Relaxed structures: amorphous SiO2/HfO2 with an oxide layer of 50% Al and 50% Li

Each slab has the added oxide between SiO2 below and HfO2 above. Learned potentials melted, quenched and relaxed it. DFT then relaxed only its middle, for up to 12 steps.

A slab (Al4Hf24Li4O104Si24), relaxed in r2SCAN:
160
Lattice="10.5 0 0 0 10.5 0 0 0 28" pbc="T T F"
O 6.974 1.133 5.195
O 1.548 0.157 5.419
O 4.211 0.313 5.376
O 9.504 0.503 5.385
O 8.792 3.213 5.385
Si 8.408 1.641 5.784
O 10.424 8.464 5.913
Si 5.689 0.572 6.046
O 9.564 5.928 6.033
Si 2.854 0.858 6.091
Si 0.152 10.073 6.079
O 3.076 2.492 6.166
Si 8.686 4.574 6.33
O 7.142 5.053 6.312
O 6.045 9.573 6.54
Si 9.586 7.378 6.81
O 4.683 4.481 6.929
O 8.088 7.968 6.909
O 5.433 1.809 7.082
Si 4.251 2.934 7.228
O 8.391 1.663 7.418
Si 5.97 5.375 7.375
O 5.741 6.997 7.455
Si 6.633 8.383 7.453
O 2.651 0.529 7.702
O 0.215 10.229 7.714
O 0.504 2.255 7.757
O 9.149 4.119 7.824
Si 9.465 2.589 8.22
Si 1.196 0.878 8.335
O 10.138 7.206 8.344
O 3.826 2.789 8.768
O 6.43 4.784 8.811
O 6.766 9.087 8.895
O 2.204 7.652 9.332
Si 0.613 7.465 9.611
O 5.132 0.715 9.654
O 9.319 2.263 9.789
O 4.614 8.434 9.849
O 0.934 0.711 9.912
Si 5.673 9.677 9.955
Si 4.452 2.123 10.127
Si 6.493 4.5 10.386
O 0.319 6.152 10.485
Si 3.176 8.225 10.533
O 0.338 8.715 10.606
O 5.368 3.357 10.734
O 7.831 3.859 11.003
O 6.594 6.032 10.997
O 2.908 9.763 10.983
Si 0.192 10.271 11.043
Si 9.152 2.989 11.214
O 3.371 1.771 11.332
O 6.266 9.814 11.405
O 9.155 10.268 11.43
O 10.456 3.889 11.553
Si 10.451 5.462 11.868
O 3.005 7.369 11.862
Si 2.763 0.428 12.044
O 1.115 0.381 12.348
Si 7.409 6.475 12.337
Al 7.724 9.715 12.255
O 8.95 5.896 12.425
O 9.117 2.053 12.519
O 7.662 8.006 12.793
O 0.884 5.912 13.089
Al 2.298 6.95 13.386
O 3.493 0.136 13.484
O 6.475 5.734 13.451
O 7.576 0.225 13.678
Si 8.237 1.676 13.848
Li 9.872 7.034 13.784
Li 0.549 1.568 13.964
O 3.626 5.953 14.049
O 7.378 3.001 14.122
Si 5.185 5.948 14.418
O 1.455 8.124 14.459
Si 3.628 0.815 14.949
Li 7.35 8.268 14.914
O 9.328 1.54 15.064
O 2.262 1.723 15.128
O 5.051 1.546 15.166
O 5.592 7.252 15.29
O 5.41 4.641 15.407
O 9.263 7.827 15.388
Li 3.699 3.856 15.517
Al 7.021 3.959 15.472
Al 0.296 8.742 15.577
O 3.575 0.038 16.475
O 7.797 5.178 16.531
O 0.235 10.328 16.583
O 7.277 0.179 16.939
O 7.18 2.745 16.852
O 3.6 5.343 17.032
O 0.343 5.406 17.009
Hf 9.05 1.297 17.065
Hf 5.557 1.391 17.14
O 0.272 2.526 17.124
O 3.653 7.844 17.139
O 0.512 7.896 17.133
Hf 1.983 1.45 17.211
O 3.738 2.61 17.159
Hf 5.375 6.733 17.237
Hf 9.087 6.664 17.175
O 7.237 7.765 17.218
Hf 2.028 6.503 17.546
Hf 0.238 4.009 18.548
Hf 7.375 4.029 18.533
O 5.659 5.151 18.521
Hf 3.714 9.261 18.522
Hf 7.263 9.293 18.503
O 5.39 10.401 18.542
Hf 3.812 4.002 18.587
Hf 0.274 9.292 18.587
O 2.01 10.442 18.614
O 9.096 10.42 18.64
O 9.011 5.201 18.793
O 8.947 2.614 18.888
O 9.109 7.902 18.928
O 2.016 2.641 18.985
O 5.584 2.63 18.955
O 2 5.138 18.981
O 5.452 7.923 18.989
O 2.024 7.898 19.083
O 0.274 3.791 20.659
O 3.767 3.791 20.656
O 7.278 3.789 20.659
O 0.273 9.039 20.652
O 3.77 9.038 20.651
O 7.278 9.038 20.653
O 7.275 1.261 20.848
O 7.271 6.509 20.847
O 0.271 1.262 20.853
O 3.769 1.262 20.851
O 0.27 6.51 20.852
O 3.773 6.511 20.852
Hf 2.02 2.378 21.142
Hf 5.522 2.375 21.135
Hf 9.023 2.379 21.14
Hf 2.02 7.625 21.133
Hf 5.523 7.625 21.136
Hf 9.022 7.627 21.134
Hf 0.271 5.04 22.245
Hf 3.77 5.039 22.243
Hf 7.271 5.041 22.242
Hf 0.271 10.287 22.239
Hf 3.77 10.286 22.238
Hf 7.273 10.29 22.238
O 2.023 3.743 22.619
O 5.518 3.744 22.607
O 9.026 3.745 22.617
O 2.024 8.99 22.608
O 5.522 8.993 22.606
O 9.024 8.993 22.609
O 2.02 0.933 22.669
O 5.522 0.934 22.661
O 9.021 0.936 22.668
O 2.02 6.186 22.666
O 5.523 6.187 22.669
O 9.017 6.188 22.666

A slab (Al4Hf24Li4O104Si24), relaxed in r2SCAN:
160
Lattice="10.5 0 0 0 10.5 0 0 0 28" pbc="T T F"
O 3.003 5.303 5.267
O 2.218 7.992 5.3
O 0.328 6.162 5.5
O 0.389 10.054 5.537
O 3.007 0.001 5.83
O 3.948 2.685 5.821
Si 1.937 6.441 5.805
O 8.006 0.011 5.958
O 5.602 4.932 6.047
O 9.13 8.247 6.026
Si 4.059 4.326 6.113
Si 1.809 9.397 6.062
O 8.254 5.712 6.265
Si 9.46 9.825 6.321
Si 9.542 6.713 6.378
Si 3.913 1.186 6.539
O 5.473 0.71 6.695
Si 6.841 5.403 7.044
Si 6.946 0.243 7.201
O 2.064 6.485 7.43
O 3.537 4.511 7.594
O 1.465 8.93 7.625
O 9.767 10.467 7.811
O 6.519 6.773 7.868
O 10.076 6.903 7.905
O 3.166 1.264 7.985
O 7.048 4.171 8.1
O 6.835 9.361 8.071
O 7.665 1.368 8.153
Si 1.074 7.456 8.265
O 1.307 4.24 8.701
Si 9.141 1.09 8.827
Si 6.793 7.977 8.927
Si 2.878 4.224 9.016
O 10.055 2.446 9.063
O 9.272 4.823 9.396
Si 3.372 1.203 9.578
Si 0.033 3.851 9.603
Si 7.724 4.362 9.579
O 3.407 2.886 9.838
O 1.228 7.248 9.818
O 8.038 7.723 9.936
O 5.479 8.331 9.909
O 4.757 0.463 10.037
O 3.222 5.462 10.099
O 2.177 0.325 10.178
O 9.087 0.473 10.352
O 7.601 3.026 10.447
O 7.072 5.498 10.538
Si 2.455 6.753 10.748
Si 5.396 9.68 10.879
O 0.586 3.914 11.11
O 3.175 8.1 11.129
O 6.95 9.877 11.162
Li 4.308 4.014 11.329
Si 7.846 6.757 11.255
Al 2.105 9.492 11.286
Si 8.21 0.178 11.703
O 9.265 6.48 11.982
O 0.615 8.821 12.009
Si 7.187 3.028 12.053
O 1.572 6.2 12.078
O 5.687 3.403 12.273
Si 1.488 4.513 12.299
O 7.569 1.478 12.443
O 6.83 7.267 12.4
O 4.71 9.793 12.377
O 2.9 3.917 12.547
Al 0.124 7.289 12.703
O 2.265 10.402 12.79
O 9.026 9.976 12.932
O 8.294 3.807 12.961
O 0.196 1.548 13.07
Al 0.386 10.316 13.145
Li 4.341 3.005 13.424
Si 3.708 10.388 13.527
O 0.579 4.422 13.641
Li 8.849 1.938 13.696
Si 6.63 7.096 14.014
O 4.012 1.325 14.14
Al 0.65 2.719 14.206
O 5.081 6.751 14.315
Hf 9.133 4.877 14.453
O 10.279 6.943 14.458
O 7.472 5.842 14.629
O 0.383 9.644 14.743
O 7.289 8.366 14.788
O 3.524 9.482 14.845
O 9.614 2.897 15.144
O 4.13 3.677 15.153
O 2.594 7.117 15.242
Hf 9.125 9.092 15.309
Hf 4.014 5.545 15.5
O 1.568 2.491 15.614
Si 3.249 8.423 15.995
Hf 3.601 1.953 16.079
Hf 0.699 6.763 16.438
O 9.666 5.318 16.456
O 9.032 0.172 16.585
O 5.187 0.867 16.709
O 2.153 5.258 16.702
O 5.441 5.507 16.841
Hf 10.352 1.887 16.889
Li 6.591 7.073 17.02
O 9.772 8.176 17.012
O 4.535 8.449 16.972
O 2.137 0.794 17.077
O 1.966 8.462 17.1
O 8.696 2.84 17.544
O 7.175 8.66 17.834
O 3.81 3.239 17.881
Hf 5.575 10.007 17.997
O 0.546 3.231 18.24
Hf 9.219 4.524 18.282
Hf 8.758 9.683 18.387
Hf 1.998 9.983 18.411
Hf 2.141 4.399 18.467
Hf 5.381 4.476 18.474
O 0.157 0.323 18.738
O 7.334 5.269 18.736
O 0.452 5.857 18.682
O 7.293 0.489 18.813
O 3.83 0.006 18.938
O 3.83 5.627 18.893
O 2.061 2.372 20.405
O 5.558 2.372 20.401
O 9.059 2.374 20.402
O 2.062 7.619 20.388
O 5.565 7.623 20.387
O 9.068 7.62 20.386
O 2.065 5.09 20.588
O 5.563 5.093 20.58
O 9.063 5.092 20.585
O 2.063 10.344 20.592
O 5.562 10.346 20.596
O 9.065 10.346 20.59
Hf 0.313 0.961 20.884
Hf 3.812 0.961 20.888
Hf 7.314 0.961 20.885
Hf 0.315 6.207 20.868
Hf 3.814 6.209 20.867
Hf 7.314 6.21 20.866
Hf 2.064 3.625 21.986
Hf 5.563 3.628 21.981
Hf 9.062 3.626 21.984
Hf 2.063 8.868 21.976
Hf 5.564 8.87 21.977
Hf 9.065 8.869 21.973
O 0.313 7.571 22.344
O 3.817 7.576 22.339
O 7.316 7.577 22.339
O 0.309 2.327 22.358
O 3.814 2.33 22.361
O 7.311 2.332 22.357
O 0.314 4.77 22.402
O 3.815 4.774 22.402
O 7.31 4.776 22.4
O 0.313 10.013 22.405
O 3.81 10.017 22.411
O 7.316 10.018 22.406

A slab (Al4Hf24Li4O104Si24), relaxed in r2SCAN:
160
Lattice="10.5 0 0 0 10.5 0 0 0 28" pbc="T T F"
O 7.656 1.917 5.43
O 2.867 2.865 5.395
O 5.545 3.432 5.361
O 0.218 3.483 5.357
O 0.972 0.906 5.493
O 8.999 10.304 5.55
O 0.403 8.743 5.55
O 10.279 6.094 5.667
O 8.203 4.44 5.766
Si 1.363 2.436 5.884
Si 7.058 3.302 5.978
Si 9.795 4.607 6.117
O 2.228 7.192 6.08
Si 0.024 10.211 6.071
Si 4.264 2.882 6.241
Si 7.805 0.562 6.295
Si 0.621 7.326 6.29
O 6.435 10.212 6.291
O 4.045 9.175 6.54
O 4.459 1.349 6.77
Si 3.308 7.849 7.089
Si 5.028 10.358 7.073
O 4.31 6.599 7.378
O 1.403 2.57 7.505
O 6.815 3.069 7.549
O 4.238 3.925 7.498
O 10.083 4.404 7.729
O 0.079 10.281 7.709
O 8.265 0.832 7.84
O 2.075 5.135 7.91
O 0.199 7.421 7.875
Si 3.682 5.298 8.132
Si 1.043 3.939 8.305
O 2.537 8.238 8.477
O 5.268 10.115 8.652
Si 9.358 0.05 8.761
Si 5.988 3.75 8.903
Si 1.119 7.789 9.168
O 8.485 9.225 9.162
O 4.744 4.941 9.375
O 5.616 2.324 9.579
O 7.21 4.59 9.612
O 1.43 3.363 9.804
Si 5.172 0.787 9.877
O 9.739 1.147 9.866
O 3.489 1.026 10.136
O 0.118 8.635 10.122
O 8.825 6.62 10.263
O 1.685 6.767 10.359
Si 9.012 8.272 10.383
Si 2.322 2.108 10.648
Si 7.523 5.732 10.718
O 6.373 6.844 10.952
O 5.978 0.165 11.135
O 4.014 7.757 11.151
O 1.2 1.248 11.42
Si 10.046 1.526 11.43
Li 0.458 4.68 11.408
O 3.138 3.126 11.575
Si 2.441 7.595 11.601
O 8.324 8.752 11.715
Li 3.881 9.846 11.724
Si 5.12 6.871 11.941
O 10.047 3.067 11.967
O 1.984 9.057 12.014
O 7.637 4.953 12.152
O 4.529 5.359 12.152
Al 7.475 10.23 12.197
O 8.936 0.758 12.282
O 5.665 3.107 12.498
Si 4.191 3.795 12.55
O 2.399 6.681 12.94
O 10.475 5.432 13.118
Si 6.808 4.026 13.208
O 5.233 7.32 13.501
O 4.007 9.816 13.511
O 7 9.838 13.823
Hf 9.892 3.77 13.927
O 7.919 3.166 14.007
O 3.536 3.99 13.988
Al 0.9 6.585 14.015
Hf 2.183 9.342 14.141
O 0.441 8.224 14.272
O 6.13 4.825 14.471
Hf 3.884 5.911 14.483
Li 9.145 9.023 14.628
Hf 5.427 9.226 14.793
O 1.751 0.486 15.008
O 0.761 3.118 15.165
O 1.951 5.845 15.197
O 3.231 8.032 15.438
O 9.285 4.785 15.691
Al 1.865 1.941 15.874
O 4.862 0.247 15.961
Hf 7.33 4.036 16.039
O 3.39 2.588 16.544
O 4.093 5.563 16.497
O 6.162 8.335 16.471
O 8.927 9.024 16.538
O 8.765 2.512 16.625
Hf 2.313 6.897 16.992
O 0.332 7.015 16.961
Hf 10.418 3.845 17.146
O 6.262 2.763 17.22
O 6.926 5.429 17.29
O 0.945 1.967 17.448
Al 3.309 4.13 17.352
Si 10.086 8.349 17.448
Hf 4.809 1.287 17.507
O 1.706 4.793 17.573
O 0.877 9.362 17.686
Hf 7.302 8.96 17.936
O 6.625 0.406 18.225
Hf 7.941 2.025 18.335
Hf 5.316 6.146 18.303
O 3.631 7.309 18.49
O 3.21 0.65 18.65
Li 8.19 6.07 18.599
O 9.093 3.943 18.683
O 4.293 4.292 18.748
O 9.135 7.881 18.696
Hf 1.105 0.472 18.751
O 9.38 0.68 18.773
O 6.625 7.467 18.959
O 0.097 2.369 20.396
O 5.346 2.368 20.394
O 0.099 5.869 20.397
O 5.349 5.87 20.397
O 0.098 9.368 20.396
O 5.348 9.368 20.397
O 2.819 2.367 20.591
O 8.07 2.366 20.59
O 2.819 5.865 20.591
O 8.07 5.865 20.592
O 2.82 9.364 20.592
O 8.07 9.365 20.592
Hf 3.933 0.616 20.879
Hf 9.184 0.616 20.879
Hf 3.933 4.115 20.879
Hf 9.185 4.115 20.88
Hf 3.935 7.615 20.881
Hf 9.184 7.616 20.88
Hf 1.348 2.364 21.98
Hf 6.597 2.364 21.98
Hf 1.348 5.864 21.982
Hf 6.598 5.864 21.981
Hf 1.348 9.363 21.981
Hf 6.598 9.364 21.98
O 0.052 0.618 22.353
O 2.493 0.614 22.402
O 5.301 0.619 22.352
O 7.743 0.614 22.402
O 0.051 4.118 22.354
O 2.494 4.114 22.405
O 5.302 4.118 22.352
O 7.744 4.114 22.404
O 0.051 7.619 22.356
O 2.493 7.612 22.404
O 5.301 7.618 22.355
O 7.742 7.613 22.404

A slab (Al4Hf24Li4O104Si24), relaxed in r2SCAN:
160
Lattice="10.5 0 0 0 10.5 0 0 0 28" pbc="T T F"
O 1.528 5.65 5.322
O 10.086 7.745 5.421
O 2.357 2.89 5.523
O 7.409 8.107 5.509
O 4.692 8.739 5.462
O 2.846 0.21 5.57
O 0.362 1.265 5.596
O 3.949 4.829 5.946
O 2.122 8.178 5.941
Si 0.961 7.053 6.003
O 8.904 10.155 5.99
Si 1.901 1.433 6.085
Si 2.369 4.428 6.076
Si 8.849 8.543 6.142
O 8.444 2.309 6.222
O 6.804 4.389 6.235
Si 3.306 9.261 6.169
Si 5.981 8.136 6.272
Si 9.491 1.085 6.442
Si 5.364 5.053 6.716
O 5.612 6.641 6.756
Si 8.04 3.655 7.045
O 9.398 4.539 7.297
O 1.598 4.3 7.532
O 0.579 6.617 7.52
O 6.166 9.104 7.58
O 1.927 1.31 7.717
O 8.875 8.168 7.716
O 3.611 9.394 7.768
O 9.86 1.13 8.029
Si 0.256 5.11 8.035
O 5.057 4.369 8.147
O 7.438 3.297 8.523
Si 4.966 9.235 8.659
Si 0.757 1.27 8.834
O 5.137 0.184 9.277
Si 6.029 3.797 9.297
Si 8.825 8.255 9.399
O 0.223 5.258 9.624
Li 9.153 2.614 9.685
O 4.784 8.017 9.701
O 1.259 10.485 9.706
O 0.571 2.525 9.788
O 7.852 7.053 9.881
O 2.352 6.833 9.982
O 8.259 9.695 10.024
O 5.294 2.619 10.106
O 10.299 7.846 10.06
O 6.243 5.043 10.259
Si 0.771 6.58 10.4
Si 4.978 1.103 10.57
Si 3.553 7.672 10.69
Li 1.855 3.066 10.994
Si 7.417 5.914 10.97
O 3.406 1.026 11.106
Si 2.084 10.444 11.097
O 8.487 1.723 11.202
O 2.816 8.999 11.239
Si 7.838 0.206 11.313
O 8.578 4.872 11.329
O 6.168 0.519 11.522
O 0.913 6.162 11.966
O 4.091 7.02 12.066
O 6.724 6.651 12.241
O 1.061 0.12 12.285
Hf 8.666 3.275 12.642
O 8.24 9.994 12.673
O 2.061 3.766 12.839
Li 2.147 7.634 12.839
O 6.769 3.482 12.953
Si 5.349 6.674 13.108
Si 1.075 5.101 13.268
O 10.161 4.41 13.576
O 4.931 5.213 13.635
O 4.399 2.627 13.686
Li 5.084 0.796 13.939
Si 2.767 2.764 14.02
Si 5.591 3.785 14.016
Al 1.219 10.312 14.02
O 8.798 2.03 14.182
O 2.127 8.845 14.209
O 2.179 1.301 14.264
O 1.821 6.12 14.273
O 5.477 7.71 14.325
Hf 8.327 0.22 14.542
O 10.158 9.876 14.854
O 6.345 10.351 14.96
O 2.633 3.617 15.347
Al 2.098 7.517 15.32
O 6.135 3.695 15.489
Hf 5.72 8.786 16.001
O 3.552 7.886 16.362
O 0.761 7.591 16.49
O 7.848 8.314 16.517
O 8.514 0.336 16.631
O 7.914 5.476 16.786
O 4.502 5.339 16.892
Hf 9.783 9.142 16.899
O 4.315 10.197 16.918
O 0.884 4.882 17.043
O 1.231 10.098 17.036
Hf 2.966 4.021 17.202
Al 6.147 4.205 17.2
Hf 9.433 4.176 17.237
Al 2.813 9.249 17.471
O 4.844 2.985 17.699
O 7.605 3.118 17.695
O 10.025 2.387 17.959
O 5.874 7.88 17.962
O 2.497 2.29 18.068
Hf 7.721 6.87 18.165
Hf 4.434 1.169 18.332
Hf 8.095 1.295 18.299
Hf 0.875 6.55 18.297
Hf 4.302 6.679 18.334
Hf 0.976 1.068 18.392
O 9.619 7.725 18.391
O 2.542 7.827 18.589
O 6.282 0.44 18.757
O 2.679 5.287 18.838
O 6.193 5.375 18.778
O 9.704 10.425 18.815
O 9.617 5.237 18.853
O 2.785 10.448 18.918
O 0.943 1.236 20.477
O 4.444 1.235 20.479
O 7.946 1.237 20.478
O 0.946 6.484 20.476
O 4.445 6.485 20.474
O 7.944 6.487 20.476
O 0.949 3.959 20.672
O 4.447 3.958 20.673
O 7.946 3.96 20.672
O 0.951 9.21 20.674
O 4.447 9.208 20.674
O 7.947 9.21 20.673
Hf 2.697 5.073 20.96
Hf 6.197 5.074 20.96
Hf 9.697 5.073 20.959
Hf 2.699 10.323 20.964
Hf 6.197 10.324 20.963
Hf 9.698 10.323 20.961
Hf 0.947 2.487 22.061
Hf 4.447 2.488 22.063
Hf 7.947 2.488 22.061
Hf 0.948 7.737 22.061
Hf 4.447 7.736 22.061
Hf 7.946 7.737 22.06
O 2.695 1.195 22.433
O 6.197 1.195 22.433
O 9.697 1.191 22.433
O 2.699 6.444 22.43
O 6.195 6.444 22.431
O 9.696 6.441 22.431
O 2.697 3.636 22.49
O 6.197 3.635 22.487
O 9.697 3.633 22.484
O 2.697 8.885 22.492
O 6.197 8.885 22.489
O 9.697 8.882 22.484

A slab (Al4Hf24Li4O104Si24), relaxed in r2SCAN:
160
Lattice="10.5 0 0 0 10.5 0 0 0 28" pbc="T T F"
O 2.196 9.582 5.21
O 3.457 1.497 5.349
O 4.907 9.695 5.369
O 2.229 6.995 5.495
O 3.56 4.339 5.592
O 10.252 8.343 5.726
Si 3.481 10.419 5.78
Si 1.383 8.343 5.929
O 7.583 8.795 5.98
Si 3.714 2.834 6.279
Si 2.72 5.62 6.259
Si 6.082 9.27 6.445
O 10.402 2.577 6.49
O 9.355 0.16 6.565
O 1.267 4.969 6.58
Si 9.071 9.065 6.636
O 5.261 2.635 6.8
O 6.335 0.138 7.26
Si 9.438 1.567 7.346
Si 0.986 3.529 7.254
O 5.471 8.047 7.309
O 2.467 2.821 7.376
O 3.37 10.364 7.421
O 7.912 2.169 7.499
O 3.667 6.087 7.505
O 1.453 8.596 7.535
Si 6.341 1.71 7.616
O 9.073 8.654 8.225
Si 4.519 7.212 8.318
Si 2.511 9.425 8.439
O 0.241 3.894 8.627
O 10.253 1.353 8.74
O 9.43 6.233 8.966
O 3.45 8.221 9.029
O 5.864 2.062 9.098
O 5.503 6.783 9.527
O 1.776 10.364 9.49
Si 9.2 7.83 9.551
Si 10.082 4.899 9.722
Si 0.212 0.08 9.836
O 10.157 9.048 10.226
O 7.882 7.698 10.411
Si 5.569 2.253 10.645
O 0.938 5.216 10.596
O 9.06 4.133 10.751
Si 6.305 7.521 10.772
O 4.593 3.527 11.045
O 4.837 0.905 11.084
O 5.832 9.026 11.13
O 0.173 0.867 11.235
O 6.963 2.611 11.345
Li 1.738 3.32 11.308
O 2.035 7.345 11.765
Si 8.172 3.462 11.987
Si 1.538 5.851 11.966
O 6.192 6.553 11.996
O 3.406 9.378 11.981
Si 4.874 10.038 11.965
O 2.76 4.783 12.364
Si 10.451 1.581 12.629
Si 4.123 3.848 12.572
O 8.948 2.211 12.756
O 0.887 2.856 12.882
Si 2.768 8.247 12.944
O 7.664 4.501 13.096
O 0.413 5.881 13.084
O 3.866 2.496 13.347
Al 6.48 5.765 13.452
O 5.18 10.443 13.477
O 4.99 4.758 13.642
O 3.728 7.188 13.714
O 0.241 0.775 14.024
O 1.782 8.993 13.98
Al 4.446 1.215 14.408
O 7.975 9.279 14.388
Li 8.28 0.515 14.695
Hf 3.392 5.562 14.897
O 6.63 6.851 14.874
Hf 0.343 2.835 15.009
O 9.605 4.27 14.993
Hf 0.188 5.939 15.027
Al 1.484 10.347 14.977
O 1.835 4.258 15.105
Si 7.759 8.013 15.242
O 2.912 0.921 15.351
Li 7.93 3.338 15.369
O 5.771 1.628 15.463
O 1.968 6.79 15.539
O 9.154 7.131 15.503
O 9.115 1.86 15.844
O 0.961 0.1 16.661
O 4.216 5.443 16.707
O 7.424 8.376 16.899
Si 5.881 1.968 17.033
O 6.988 3.18 17.08
O 0.272 5.565 17.124
O 0.641 2.684 17.18
O 7.505 5.852 17.339
O 3.975 8.013 17.28
O 0.45 8.082 17.306
Hf 2.393 1.526 17.426
O 4.284 2.455 17.375
Al 9.469 1.808 17.535
Hf 5.703 6.999 17.477
Hf 2.256 7.049 17.56
Hf 9.23 6.88 17.702
O 6.377 0.658 17.896
O 9.283 0.266 18.359
Hf 0.581 9.599 18.582
Hf 7.464 9.662 18.65
Hf 4.088 4.189 18.675
Hf 0.528 4.293 18.684
Hf 7.407 4.363 18.713
O 2.333 5.415 18.722
O 2.296 0.234 18.802
O 9.207 2.969 18.896
O 5.58 5.587 18.9
Li 3.752 9.296 18.911
O 2.29 2.965 19.066
O 9.304 5.469 19.12
O 5.987 8.295 19.051
O 9.131 8.339 19.118
O 2.082 8.212 19.186
O 5.772 3.106 19.258
O 0.49 4.197 20.796
O 3.989 4.196 20.797
O 7.492 4.198 20.796
O 0.49 9.446 20.778
O 3.987 9.445 20.777
O 7.489 9.445 20.78
O 0.492 1.674 20.987
O 3.994 1.672 20.986
O 7.494 1.674 20.988
O 0.49 6.919 20.979
O 3.992 6.92 20.98
O 7.491 6.919 20.979
Hf 2.243 2.788 21.282
Hf 5.743 2.788 21.283
Hf 9.242 2.79 21.282
Hf 2.241 8.037 21.262
Hf 5.742 8.036 21.262
Hf 9.242 8.035 21.262
Hf 0.492 0.199 22.365
Hf 3.992 0.198 22.365
Hf 7.493 0.199 22.367
Hf 0.491 5.455 22.375
Hf 3.991 5.457 22.376
Hf 7.491 5.456 22.377
O 2.243 9.411 22.731
O 5.74 9.411 22.729
O 9.244 9.409 22.73
O 2.243 1.349 22.802
O 5.744 1.349 22.805
O 9.242 1.348 22.804
O 2.239 4.164 22.751
O 5.741 4.164 22.751
O 9.24 4.164 22.751
O 2.24 6.605 22.796
O 5.741 6.606 22.798
O 9.241 6.605 22.797

A slab (Al4Hf24Li4O104Si24), relaxed in r2SCAN:
160
Lattice="10.5 0 0 0 10.5 0 0 0 28" pbc="T T F"
O 2.8 1.732 5.162
O 3.78 4.45 5.256
O 2.109 9.531 5.395
O 5.702 6.305 5.511
O 2.849 6.98 5.588
Si 3.501 2.99 5.945
Si 4.111 5.93 5.906
O 8.087 7.658 5.981
Si 2.239 0.499 6.093
Si 1.842 8.138 6.237
O 0.204 7.961 6.293
O 4.866 2.257 6.435
O 8.111 5.045 6.383
Si 7.133 6.383 6.383
O 0.777 1.049 6.52
O 9.102 10.183 6.498
O 8.94 2.442 6.808
Si 9.228 8.556 6.75
Si 9.775 1.052 7.107
O 2.535 3.349 7.209
O 3.264 0.193 7.374
Si 8.142 3.76 7.409
O 4.159 5.885 7.53
O 6.579 3.515 7.686
O 2.259 8.384 7.805
Si 5.511 2.351 7.909
O 6.653 6.576 7.925
O 4.837 8.443 7.939
O 8.918 8.432 8.341
Si 3.508 9.333 8.268
Si 5.133 6.892 8.374
O 6.283 1.079 8.555
O 9.939 0.973 8.727
Si 2.794 3.078 8.779
O 8.663 4.085 8.919
O 4.367 2.756 8.978
O 1.749 2.075 9.412
O 2.592 4.498 9.584
Si 0.695 0.898 9.769
O 1.415 10.017 9.772
Si 8.445 8.632 9.895
O 3.735 9.249 9.936
O 7.22 9.658 9.908
Si 6.76 0.704 10.047
O 4.971 6.895 9.997
O 7.891 1.843 10.285
Si 8.039 3.465 10.264
Li 0.961 8.429 10.397
O 6.609 4.13 10.466
O 8.098 7.183 10.569
O 2.571 6.9 10.843
Si 3.915 7.855 10.801
O 9.542 9.316 10.946
Si 2.622 5.213 11.027
Li 3.768 0.382 11.198
O 5.707 0.761 11.268
O 0.012 1.278 11.257
O 9.197 3.795 11.315
O 1.192 4.919 11.74
Al 5.739 4.414 11.916
O 3.95 4.764 11.879
Si 9.576 0.112 12.015
Si 7.992 6.649 12.114
O 2.781 1.431 12.327
Si 10.197 4.549 12.306
O 4.24 8.346 12.304
O 8.163 0.602 12.573
O 6.675 5.803 12.56
O 9.394 5.943 12.595
Al 6.543 1.321 12.773
O 5.945 2.963 12.889
Li 4.007 2.611 13.007
O 7.919 7.995 13.022
O 0.121 10.368 13.238
Hf 1.261 1.927 13.323
O 10.484 3.506 13.49
Si 3.841 8.223 13.905
O 3.537 6.661 14.219
O 5.836 0.64 14.258
O 2.629 3.291 14.271
O 2.581 9.143 14.299
Li 6.282 6.069 14.449
Si 8.428 8.075 14.549
O 10.008 8.141 14.717
O 5.197 8.618 14.75
Hf 3.435 4.859 15.009
O 5.309 4.402 15.13
O 7.734 9.421 15.125
Hf 0.8 9.59 15.098
Si 6.184 9.865 15.147
O 0.866 1.188 15.207
O 7.829 6.815 15.396
O 8.085 2.528 15.474
Al 6.59 3.357 15.824
Hf 9.726 1.809 16.311
O 1.186 8.486 16.775
O 6.024 10.253 16.752
O 9.844 10.388 16.803
O 2.684 5.338 16.873
O 7.093 4.684 16.968
O 10.011 5.321 17.131
O 5.808 2.502 17.242
Hf 8.148 6.38 17.335
Hf 4.389 0.902 17.523
O 0.466 2.76 17.48
Hf 1.035 6.667 17.553
O 3.543 9.645 17.644
O 3.209 2.384 18.057
O 9.637 7.567 18.114
O 6.806 7.659 18.096
O 8.484 2.629 18.389
Hf 10.27 9.397 18.496
Hf 10.013 3.957 18.648
Hf 3.148 4.211 18.585
Hf 6.704 9.486 18.597
Hf 6.776 3.673 18.664
Al 2.628 9.119 18.989
O 4.955 4.832 19.083
O 1.339 5.051 19.127
O 1.641 7.7 19.122
O 8.449 10.21 19.094
O 5.205 0.305 19.199
O 8.275 5.172 19.158
O 1.404 10.392 19.18
O 3.163 3.985 20.781
O 6.663 3.984 20.783
O 10.162 3.986 20.785
O 3.163 9.233 20.782
O 6.662 9.234 20.782
O 10.162 9.235 20.781
O 3.163 1.261 20.977
O 6.664 1.262 20.979
O 10.163 1.262 20.978
O 3.163 6.512 20.979
O 6.664 6.511 20.979
O 10.164 6.513 20.975
Hf 1.412 0.149 21.264
Hf 4.913 0.148 21.266
Hf 8.412 0.15 21.266
Hf 1.412 5.399 21.267
Hf 4.913 5.399 21.267
Hf 8.414 5.399 21.266
Hf 3.163 2.735 22.365
Hf 6.663 2.736 22.367
Hf 10.164 2.735 22.367
Hf 3.164 7.985 22.366
Hf 6.665 7.984 22.366
Hf 10.164 7.984 22.365
O 1.416 4.029 22.739
O 4.909 4.029 22.74
O 8.41 4.031 22.741
O 1.411 9.279 22.737
O 4.913 9.279 22.739
O 8.412 9.279 22.739
O 1.412 1.588 22.789
O 4.913 1.589 22.791
O 8.414 1.59 22.791
O 1.412 6.839 22.791
O 4.914 6.839 22.791
O 8.416 6.838 22.791
